Relaxed structures: Fdd2 Au2O3(010) on Pnma YAlO3(100)

4 cells of Au2O3(010) on 2 of YAlO3(100), with [001] along [010]; the film is strained by −1.9% and −4.3% in the plane and +2.6% along its normal. The learned potential PET-MAD placed the film on the substrate, for up to three pairs of terminations. DFT then relaxed up to 6 Å on each side of the interface, with the rest of the substrate held and the rest of the film rigid, and the same atoms of each slab alone.

The interface (28 Al, 56 Au, 168 O and 28 Y atoms), relaxed in r2SCAN+rVV10:
280
Lattice="0 7.3587 0 -10.336 0 0 0 0 56" pbc="T T F"
O -6.817 0.122 7.581
O -1.649 0.122 7.581
O -6.818 3.56 7.579
O -1.65 3.56 7.579
Y -7.61 5.521 8.233
Y -2.442 5.521 8.233
O -9.906 1.84 8.301
O -4.738 1.84 8.301
O -5.383 5.519 8.506
O -0.215 5.519 8.506
Al -5.29 0.093 8.582
Al -0.122 0.093 8.582
Al -5.291 3.587 8.581
Al -0.123 3.587 8.581
Y -7.716 1.843 8.66
Y -2.548 1.843 8.66
O -8.835 3.975 9.539
O -3.667 3.975 9.539
O -8.834 7.061 9.54
O -3.666 7.061 9.54
O -6.205 0.306 10.138
O -1.037 0.306 10.138
O -6.207 3.371 10.136
O -1.039 3.371 10.136
Y -10.219 5.519 10.848
Y -5.051 5.519 10.848
O -8.184 1.84 11.027
O -3.016 1.84 11.027
Al -7.756 0.017 11.138
Al -2.588 0.017 11.138
Al -7.756 3.662 11.138
Al -2.588 3.662 11.138
O -7.33 5.519 11.222
O -2.162 5.519 11.222
Y -5.219 1.84 11.466
Y -0.051 1.84 11.466
O -9.259 4.005 12.261
O -4.091 4.005 12.261
O -9.258 7.032 12.261
O -4.09 7.032 12.261
O -6.686 0.322 12.72
O -1.518 0.322 12.72
O -6.686 3.357 12.72
O -1.518 3.357 12.72
Y -7.813 5.519 13.542
Y -2.645 5.519 13.542
O -9.907 1.84 13.707
O -4.739 1.84 13.707
Al -5.168 0 13.818
Al 0 0 13.818
Al -5.168 3.679 13.818
Al 0 3.679 13.818
O -5.597 5.519 13.93
O -0.429 5.519 13.93
Y -7.691 1.84 14.095
Y -2.523 1.84 14.095
O -8.818 4.001 14.916
O -3.65 4.001 14.916
O -8.818 7.037 14.916
O -3.65 7.037 14.916
O -6.234 0.322 15.374
O -1.066 0.322 15.374
O -6.234 3.357 15.374
O -1.066 3.357 15.374
Y -10.275 5.519 16.196
Y -5.107 5.519 16.196
O -8.181 1.84 16.361
O -3.013 1.84 16.361
Al -7.752 0 16.472
Al -2.584 0 16.472
Al -7.752 3.679 16.472
Al -2.584 3.679 16.472
O -7.323 5.519 16.584
O -2.155 5.519 16.584
Y -5.229 1.84 16.749
Y -0.061 1.84 16.749
O -9.27 4.001 17.57
O -4.102 4.001 17.57
O -9.27 7.037 17.57
O -4.102 7.037 17.57
O -6.686 0.322 18.029
O -1.518 0.322 18.029
O -6.686 3.357 18.029
O -1.518 3.357 18.029
Y -7.813 5.519 18.85
Y -2.645 5.519 18.85
O -9.907 1.84 19.015
O -4.739 1.84 19.015
Al -5.168 0 19.127
Al 0 0 19.127
Al -5.168 3.679 19.127
Al 0 3.679 19.127
O -5.597 5.519 19.238
O -0.429 5.519 19.238
Y -7.691 1.84 19.403
Y -2.523 1.84 19.403
O -8.804 4.004 20.227
O -3.63 3.984 20.177
O -8.801 7.028 20.222
O -3.633 7.056 20.183
O -6.245 0.295 20.725
O -1.04 0.307 20.706
O -6.248 3.381 20.721
O -1.035 3.377 20.717
Y -10.241 5.515 21.503
Y -5.173 5.531 21.486
O -2.932 1.846 21.608
O -8.181 1.835 21.678
Al -2.555 0.003 21.765
Al -7.791 3.655 21.847
Al -2.555 3.692 21.769
Al -7.789 0.002 21.852
Y -5.12 1.852 21.924
O -2.133 5.524 21.915
O -7.388 5.506 22.003
Y -0.09 1.826 22.127
O -4.122 3.969 22.672
O -4.119 7.1 22.691
O -9.348 7.109 22.842
O -9.335 3.928 22.878
O -6.772 0.32 23.533
O -1.643 0.318 23.471
O -1.636 3.348 23.485
O -6.778 3.336 23.561
O -4.693 1.893 24.143
Al -5.08 3.723 24.141
Al -5.086 0.006 24.154
O -5.486 5.544 24.163
Y -2.632 5.597 24.182
O -10.108 1.767 24.398
Al -0.037 3.735 24.395
Y -7.663 5.386 24.389
O -0.475 5.502 24.437
Al -0.033 7.269 24.376
Y -7.822 1.678 25.015
Y -2.534 1.926 25.085
O -3.74 4.01 25.327
O -3.718 7.322 25.341
O -8.89 3.621 25.508
O -8.874 6.949 25.475
O -1.112 3.567 26.333
O -1.008 0.138 26.397
O -6.066 1.632 26.524
O -6.22 5.367 26.597
Au -4.668 0.225 27.089
Au -9.844 2.63 27.064
Au -4.728 4.057 27.062
Au -9.88 6.223 27.095
O -8.423 1.323 27.41
O -3.297 2.788 27.551
O -8.562 4.924 27.728
O -3.227 6.466 27.768
Au -1.943 4.117 28.127
Au -1.888 0.476 28.194
Au -6.986 2.324 28.216
Au -7.081 6.003 28.285
O -0.443 1.849 28.665
O -0.544 5.513 28.693
O -5.632 0.019 28.805
O -5.614 3.704 28.803
O -3.003 0.888 29.841
O -8.175 2.796 29.811
O -3.003 4.551 29.811
O -8.235 6.497 29.878
Au -9.607 1.406 30.285
Au -4.439 3.211 30.334
Au -9.649 5.068 30.303
Au -4.455 6.894 30.348
O -0.634 0.154 30.892
O -5.823 1.984 30.939
O -0.658 3.798 30.905
O -5.836 5.66 30.953
Au -2.016 1.379 31.516
Au -7.198 3.232 31.517
Au -2.024 5.049 31.508
Au -7.21 6.909 31.54
O -8.625 0.919 31.995
O -3.457 2.758 31.995
O -8.625 4.598 31.995
O -3.457 6.438 31.995
O -6.042 0.001 33.121
O -0.874 1.84 33.121
O -6.042 3.68 33.121
O -0.874 5.52 33.121
Au -9.775 0.452 33.601
Au -4.607 2.292 33.601
Au -9.775 4.131 33.601
Au -4.607 5.971 33.601
O -3.233 1.043 34.203
O -8.401 2.883 34.203
O -3.233 4.723 34.203
O -8.401 6.562 34.203
Au -7.033 0.456 34.811
Au -1.865 2.296 34.811
Au -7.033 4.136 34.811
Au -1.865 5.975 34.811
O -5.596 1.826 35.291
O -0.428 3.666 35.291
O -5.596 5.506 35.291
O -0.428 7.345 35.291
O -8.178 0.904 36.422
O -3.01 2.744 36.422
O -8.178 4.583 36.422
O -3.01 6.423 36.422
Au -4.446 1.371 36.9
Au -9.614 3.211 36.9
Au -4.446 5.05 36.9
Au -9.614 6.89 36.9
O -5.815 0.117 37.508
O -0.647 1.957 37.508
O -5.815 3.797 37.508
O -0.647 5.636 37.508
Au -7.188 1.368 38.114
Au -2.02 3.207 38.114
Au -7.188 5.047 38.114
Au -2.02 6.887 38.114
O -3.457 0.919 38.592
O -8.625 2.758 38.592
O -3.457 4.598 38.592
O -8.625 6.438 38.592
O -0.874 0.001 39.718
O -6.042 1.84 39.718
O -0.874 3.68 39.718
O -6.042 5.52 39.718
Au -4.607 0.452 40.197
Au -9.775 2.292 40.197
Au -4.607 4.131 40.197
Au -9.775 5.971 40.197
O -8.401 1.043 40.8
O -3.233 2.883 40.8
O -8.401 4.723 40.8
O -3.233 6.562 40.8
Au -1.865 0.456 41.408
Au -7.033 2.296 41.408
Au -1.865 4.136 41.408
Au -7.033 5.975 41.408
O -0.428 1.826 41.888
O -5.596 3.666 41.888
O -0.428 5.506 41.888
O -5.596 7.345 41.888
O -3.01 0.904 43.019
O -8.178 2.744 43.019
O -3.01 4.583 43.019
O -8.178 6.423 43.019
Au -9.6 1.371 43.501
Au -4.432 3.211 43.501
Au -9.6 5.051 43.501
Au -4.432 6.89 43.501
O -0.648 0.137 44.072
O -5.816 1.976 44.072
O -0.648 3.816 44.072
O -5.816 5.655 44.072
Au -1.999 1.399 44.696
Au -7.167 3.239 44.696
Au -1.999 5.078 44.696
Au -7.167 6.918 44.696
O -8.61 0.921 45.198
O -3.442 2.76 45.198
O -8.61 4.6 45.198
O -3.442 6.44 45.198
O -6.002 0.158 46.169
O -0.834 1.998 46.169
O -6.002 3.837 46.169
O -0.834 5.677 46.169
Au -9.821 0.703 46.867
Au -4.653 2.543 46.867
Au -9.821 4.382 46.867
Au -4.653 6.222 46.867
O -3.255 1.422 47.779
O -8.423 3.262 47.779
O -3.255 5.101 47.779
O -8.423 6.941 47.779
Au -7.106 1.021 48.005
Au -1.938 2.86 48.005
Au -7.106 4.7 48.005
Au -1.938 6.54 48.005
O -0.682 0.643 48.428
O -5.85 2.482 48.428
O -0.682 4.322 48.428
O -5.85 6.162 48.428

The strained slab of Fdd2 Au2O3(010) alone (56 Au and 84 O atoms), relaxed in r2SCAN+rVV10:
140
Lattice="0 7.3587 0 -10.336 0 0 0 0 35.84" pbc="T T F"
O -0.673 0.428 7.033
O -5.839 2.273 7.036
O -0.67 4.113 7.037
O -5.84 5.949 7.034
Au -4.548 0.847 7.491
Au -9.716 2.687 7.494
Au -4.547 4.525 7.486
Au -9.716 6.364 7.484
O -8.387 1.301 7.885
O -3.218 3.141 7.879
O -8.386 4.98 7.879
O -3.22 6.819 7.884
Au -1.804 0.643 8.599
Au -6.972 2.485 8.601
Au -1.805 4.326 8.601
Au -6.973 6.163 8.599
O -5.636 0.131 9.243
O -0.467 1.971 9.242
O -5.636 3.812 9.244
O -0.469 5.651 9.245
O -3.01 0.932 10.246
O -8.178 2.772 10.246
O -3.01 4.611 10.246
O -8.178 6.45 10.246
Au -9.613 1.415 10.748
Au -4.446 3.255 10.748
Au -9.614 5.095 10.748
Au -4.445 6.934 10.748
O -0.634 0.163 11.364
O -5.803 2.002 11.364
O -0.635 3.841 11.365
O -5.803 5.682 11.364
Au -2.024 1.392 11.94
Au -7.192 3.232 11.94
Au -2.024 5.071 11.94
Au -7.192 6.911 11.94
O -8.617 0.92 12.418
O -3.449 2.759 12.418
O -8.617 4.599 12.418
O -3.449 6.439 12.418
O -6.034 0.002 13.543
O -0.866 1.841 13.543
O -6.034 3.681 13.543
O -0.866 5.521 13.543
Au -9.768 0.453 14.023
Au -4.6 2.293 14.023
Au -9.768 4.133 14.023
Au -4.6 5.972 14.023
O -3.226 1.044 14.625
O -8.394 2.884 14.625
O -3.226 4.724 14.625
O -8.394 6.563 14.625
Au -7.026 0.457 15.233
Au -1.858 2.297 15.233
Au -7.026 4.137 15.233
Au -1.858 5.976 15.233
O -5.588 1.827 15.713
O -0.42 3.667 15.713
O -5.588 5.507 15.713
O -0.42 7.346 15.713
O -8.17 0.905 16.844
O -3.002 2.745 16.844
O -8.17 4.584 16.844
O -3.002 6.424 16.844
Au -4.439 1.372 17.322
Au -9.607 3.212 17.322
Au -4.439 5.051 17.322
Au -9.607 6.891 17.322
O -5.807 0.118 17.93
O -0.639 1.958 17.93
O -5.807 3.798 17.93
O -0.639 5.637 17.93
Au -7.181 1.369 18.536
Au -2.013 3.208 18.536
Au -7.181 5.048 18.536
Au -2.013 6.888 18.536
O -3.449 0.92 19.014
O -8.617 2.759 19.014
O -3.449 4.599 19.014
O -8.617 6.439 19.014
O -0.866 0.002 20.14
O -6.034 1.841 20.14
O -0.866 3.681 20.14
O -6.034 5.521 20.14
Au -4.6 0.453 20.619
Au -9.768 2.293 20.619
Au -4.6 4.133 20.619
Au -9.768 5.972 20.619
O -8.394 1.044 21.222
O -3.226 2.884 21.222
O -8.394 4.724 21.222
O -3.226 6.563 21.222
Au -1.858 0.457 21.83
Au -7.026 2.297 21.83
Au -1.858 4.137 21.83
Au -7.026 5.976 21.83
O -0.42 1.827 22.31
O -5.588 3.667 22.31
O -0.42 5.507 22.31
O -5.588 7.346 22.31
O -3.002 0.905 23.441
O -8.17 2.745 23.441
O -3.002 4.584 23.441
O -8.17 6.424 23.441
Au -9.593 1.372 23.923
Au -4.425 3.212 23.923
Au -9.593 5.052 23.923
Au -4.425 6.891 23.923
O -0.64 0.138 24.494
O -5.808 1.977 24.494
O -0.64 3.817 24.494
O -5.808 5.657 24.494
Au -1.992 1.4 25.118
Au -7.16 3.24 25.118
Au -1.992 5.079 25.118
Au -7.16 6.919 25.118
O -8.603 0.922 25.62
O -3.434 2.761 25.62
O -8.603 4.601 25.62
O -3.434 6.441 25.62
O -5.995 0.159 26.591
O -0.827 1.999 26.591
O -5.995 3.838 26.591
O -0.827 5.678 26.591
Au -9.814 0.704 27.289
Au -4.646 2.544 27.289
Au -9.814 4.383 27.289
Au -4.646 6.223 27.289
O -3.248 1.423 28.201
O -8.416 3.263 28.201
O -3.248 5.102 28.201
O -8.416 6.942 28.201
Au -7.098 1.022 28.428
Au -1.93 2.861 28.428
Au -7.098 4.701 28.428
Au -1.93 6.541 28.428
O -0.674 0.644 28.85
O -5.842 2.483 28.85
O -0.674 4.323 28.85
O -5.842 6.163 28.85
